Relaxed structures from a DFT study of these cases:
- B in place of one Mo atom in the top plane of the Mo(111) surface
- B in place of one Mo atom 0.7 Å below the Mo(111) surface
- B in place of one Mo atom 2.5 Å below the Mo(111) surface
- B in place of one Mo atom 5.2 Å below the Mo(111) surface

They can include metastable forms, forms that only their symmetry keeps from distorting, and reference structures, such as a clean host or a free molecule. Many lattices were held, and may come from another functional. Learned potentials proposed many of the starting structures, and made any amorphous part.

A slab (1 B and 35 Mo atoms), relaxed in rev-vdW-DF2 with the first 9 atoms held:
36
Lattice="7.7127 0 0 -3.8564 6.6794 0 0 0 23.5" pbc="T T F"
Mo 2.571 0 5.5
Mo -1.286 2.227 5.5
Mo 2.571 4.453 5.5
Mo 5.142 0 6.409
Mo 1.286 2.227 6.409
Mo -2.571 4.453 6.409
Mo 0 0 7.318
Mo 3.856 2.227 7.318
Mo 0 4.453 7.318
Mo 2.572 0.002 8.08
Mo 6.424 2.226 8.08
Mo 2.572 4.451 8.08
Mo 5.141 0.001 9.05
Mo 1.286 2.227 9.05
Mo 5.141 4.452 9.05
Mo 3.856 2.227 9.949
Mo 0 0 9.964
Mo 0 4.453 9.964
Mo -1.266 2.226 10.894
Mo 2.561 4.469 10.894
Mo -1.295 6.663 10.894
Mo 1.266 2.227 11.832
Mo -2.561 4.47 11.832
Mo 1.295 6.662 11.832
Mo 3.856 2.227 12.537
Mo 0 0 12.739
Mo 0 4.453 12.74
Mo 2.605 0.06 13.707
Mo 6.358 2.227 13.707
Mo 2.605 4.393 13.707
Mo 5.114 0.049 14.461
Mo 1.341 2.227 14.461
Mo 5.114 4.404 14.461
B 3.855 2.226 14.651
Mo 0 0 15.146
Mo 0 4.453 15.147

A slab (1 B and 35 Mo atoms), relaxed in rev-vdW-DF2 with the first 9 atoms held:
36
Lattice="7.7127 0 0 -3.8564 6.6794 0 0 0 23.5" pbc="T T F"
Mo 2.571 0 5.5
Mo -1.286 2.227 5.5
Mo 2.571 4.453 5.5
Mo 5.142 0 6.409
Mo 1.286 2.227 6.409
Mo -2.571 4.453 6.409
Mo 0 0 7.318
Mo 3.856 2.227 7.318
Mo 0 4.453 7.318
Mo 2.575 0 8.072
Mo 6.425 2.223 8.072
Mo 2.569 4.456 8.072
Mo 5.142 0 9.061
Mo 1.286 2.226 9.056
Mo -2.571 4.453 9.056
Mo 0.015 0 9.946
Mo 3.85 2.238 9.947
Mo -0.007 4.44 9.946
Mo 2.559 0 10.895
Mo -1.279 2.236 10.895
Mo 2.577 4.442 10.896
Mo 1.286 6.679 11.741
Mo 1.286 2.228 11.837
Mo 5.141 4.452 11.837
Mo 7.68 0.001 12.669
Mo 3.876 2.193 12.675
Mo 0.015 4.483 12.669
Mo 2.609 0 13.727
Mo 6.407 2.193 13.728
Mo 2.548 4.493 13.731
B 5.126 0.023 14.096
Mo 1.284 2.228 14.457
Mo -2.572 4.455 14.457
Mo 7.521 0.001 15.058
Mo 3.942 2.08 15.066
Mo 0.093 4.618 15.059

A slab (1 B and 35 Mo atoms), relaxed in rev-vdW-DF2 with the first 9 atoms held:
36
Lattice="7.7127 0 0 -3.8564 6.6794 0 0 0 23.5" pbc="T T F"
Mo 2.571 0 5.5
Mo -1.286 2.227 5.5
Mo 2.571 4.453 5.5
Mo 5.142 0 6.409
Mo 1.286 2.227 6.409
Mo -2.571 4.453 6.409
Mo 0 0 7.318
Mo 3.856 2.227 7.318
Mo 0 4.453 7.318
Mo 2.57 0.001 8.077
Mo 6.427 2.226 8.077
Mo 2.572 4.453 8.077
Mo 5.152 0.018 9.067
Mo 1.296 2.208 9.067
Mo 5.121 4.453 9.067
Mo 0 4.453 9.892
Mo 0 0 9.985
Mo 3.856 2.226 9.985
Mo -1.284 2.23 10.91
Mo 2.567 4.453 10.91
Mo -1.283 6.676 10.91
Mo 1.242 2.302 11.864
Mo -2.483 4.453 11.864
Mo 1.242 6.604 11.864
B 0.003 4.455 12.004
Mo 0 0 12.716
Mo 3.856 2.227 12.717
Mo 2.549 0.039 13.679
Mo 6.405 2.188 13.68
Mo 2.615 4.453 13.679
Mo 0 4.453 14.094
Mo 5.177 0.062 14.487
Mo 1.321 2.165 14.487
Mo 5.071 4.453 14.486
Mo 7.712 -0.001 15.184
Mo 3.856 2.227 15.184

A slab (1 B and 35 Mo atoms), relaxed in rev-vdW-DF2 with the first 9 atoms held:
36
Lattice="7.7127 0 0 -3.8564 6.6794 0 0 0 23.5" pbc="T T F"
Mo 2.571 0 5.5
Mo -1.286 2.227 5.5
Mo 2.571 4.453 5.5
Mo 5.142 0 6.409
Mo 1.286 2.227 6.409
Mo -2.571 4.453 6.409
Mo 0 0 7.318
Mo 3.856 2.227 7.318
Mo 0 4.453 7.318
Mo -1.242 2.226 8.045
Mo 2.56 0.001 8.072
Mo 2.56 4.452 8.072
Mo 5.119 0.056 9.017
Mo 1.323 2.227 9.03
Mo 5.119 4.397 9.017
B 4.445 2.226 9.574
Mo 7.706 0 9.924
Mo -0.007 4.453 9.924
Mo 6.402 2.226 10.815
Mo 2.557 4.458 10.813
Mo -1.299 6.674 10.814
Mo 1.283 2.226 11.73
Mo 5.115 4.457 11.736
Mo 1.259 6.676 11.736
Mo 7.693 0.004 12.642
Mo 3.831 2.226 12.568
Mo -0.02 4.449 12.642
Mo 2.549 0.001 13.597
Mo 6.401 2.227 13.596
Mo 2.549 4.453 13.597
Mo 1.259 2.227 14.347
Mo 5.121 4.459 14.346
Mo 1.265 6.674 14.346
Mo 3.831 2.227 15.029
Mo -0.022 4.454 15.091
Mo 3.834 6.679 15.092
